Relaxed crystal structures

Cu2ZnSnS4 (I-42m), relaxed in HSE06:
{"group": "I-42m", "cell": {"a": 5.429, "c": 10.955}, "sites": [["Cu", "4d", 0, 0.5, 0.25], ["Zn", "2a", 0, 0, 0], ["Sn", "2b", 0, 0, 0.5], ["S", "8i", 0.2453, 0.2453, 0.1301]]}

Hg3ZnS4 (I-42m), relaxed in HSE06:
{"group": "I-42m", "cell": {"a": 5.796, "c": 11.565}, "sites": [["Hg", "4d", 0, 0.5, 0.25], ["Zn", "2a", 0, 0, 0], ["Hg", "2b", 0, 0, 0.5], ["S", "8i", 0.2349, 0.2349, 0.1182]]}

Hg3ZnSe4 (I-42m), relaxed in HSE06:
{"group": "I-42m", "cell": {"a": 6.054, "c": 12.089}, "sites": [["Hg", "4d", 0, 0.5, 0.25], ["Zn", "2a", 0, 0, 0], ["Hg", "2b", 0, 0, 0.5], ["Se", "8i", 0.2362, 0.2362, 0.1189]]}

Hg2CdZnSe4 (I-42m), relaxed in HSE06:
{"group": "I-42m", "cell": {"a": 6.054, "c": 12.048}, "sites": [["Hg", "4d", 0, 0.5, 0.25], ["Zn", "2a", 0, 0, 0], ["Cd", "2b", 0, 0, 0.5], ["Se", "8i", 0.2373, 0.2373, 0.1183]]}

Hg3ZnSe4 (I-42m), relaxed in HSEsol:
{"group": "I-42m", "cell": {"a": 5.981, "c": 11.94}, "sites": [["Hg", "4d", 0, 0.5, 0.25], ["Zn", "2a", 0, 0, 0], ["Hg", "2b", 0, 0, 0.5], ["Se", "8i", 0.2362, 0.2362, 0.1188]]}

CdZnGe2As4 (I-42m), relaxed in HSE06:
{"group": "I-42m", "cell": {"a": 5.708, "c": 11.814}, "sites": [["Ge", "4d", 0, 0.5, 0.25], ["Zn", "2a", 0, 0, 0], ["Cd", "2b", 0, 0, 0.5], ["As", "8i", 0.239, 0.239, 0.1285]]}

CdZnGe2As4 (I-4), no spin, relaxed in HSE06:
{"group": "I-4", "cell": {"a": 5.841, "c": 11.269}, "sites": [["Zn", "2a", 0, 0, 0], ["Ge", "2b", 0, 0, 0.5], ["Cd", "2c", 0, 0.5, 0.25], ["Ge", "2d", 0, 0.5, 0.75], ["As", "8g", 0.2668, 0.2397, 0.1205]]}

Ag2ZnGeSe4 (I-42m), relaxed in HSE06:
{"group": "I-42m", "cell": {"a": 5.657, "c": 12.554}, "sites": [["Ag", "4d", 0, 0.5, 0.25], ["Zn", "2a", 0, 0, 0], ["Ge", "2b", 0, 0, 0.5], ["Se", "8i", 0.2592, 0.2592, 0.1118]]}

ZnIn2SnAs4 (I-42m), relaxed in HSE06:
{"group": "I-42m", "cell": {"a": 5.996, "c": 12.013}, "sites": [["In", "4d", 0, 0.5, 0.25], ["Zn", "2a", 0, 0, 0], ["Sn", "2b", 0, 0, 0.5], ["As", "8i", 0.2411, 0.2411, 0.1198]]}
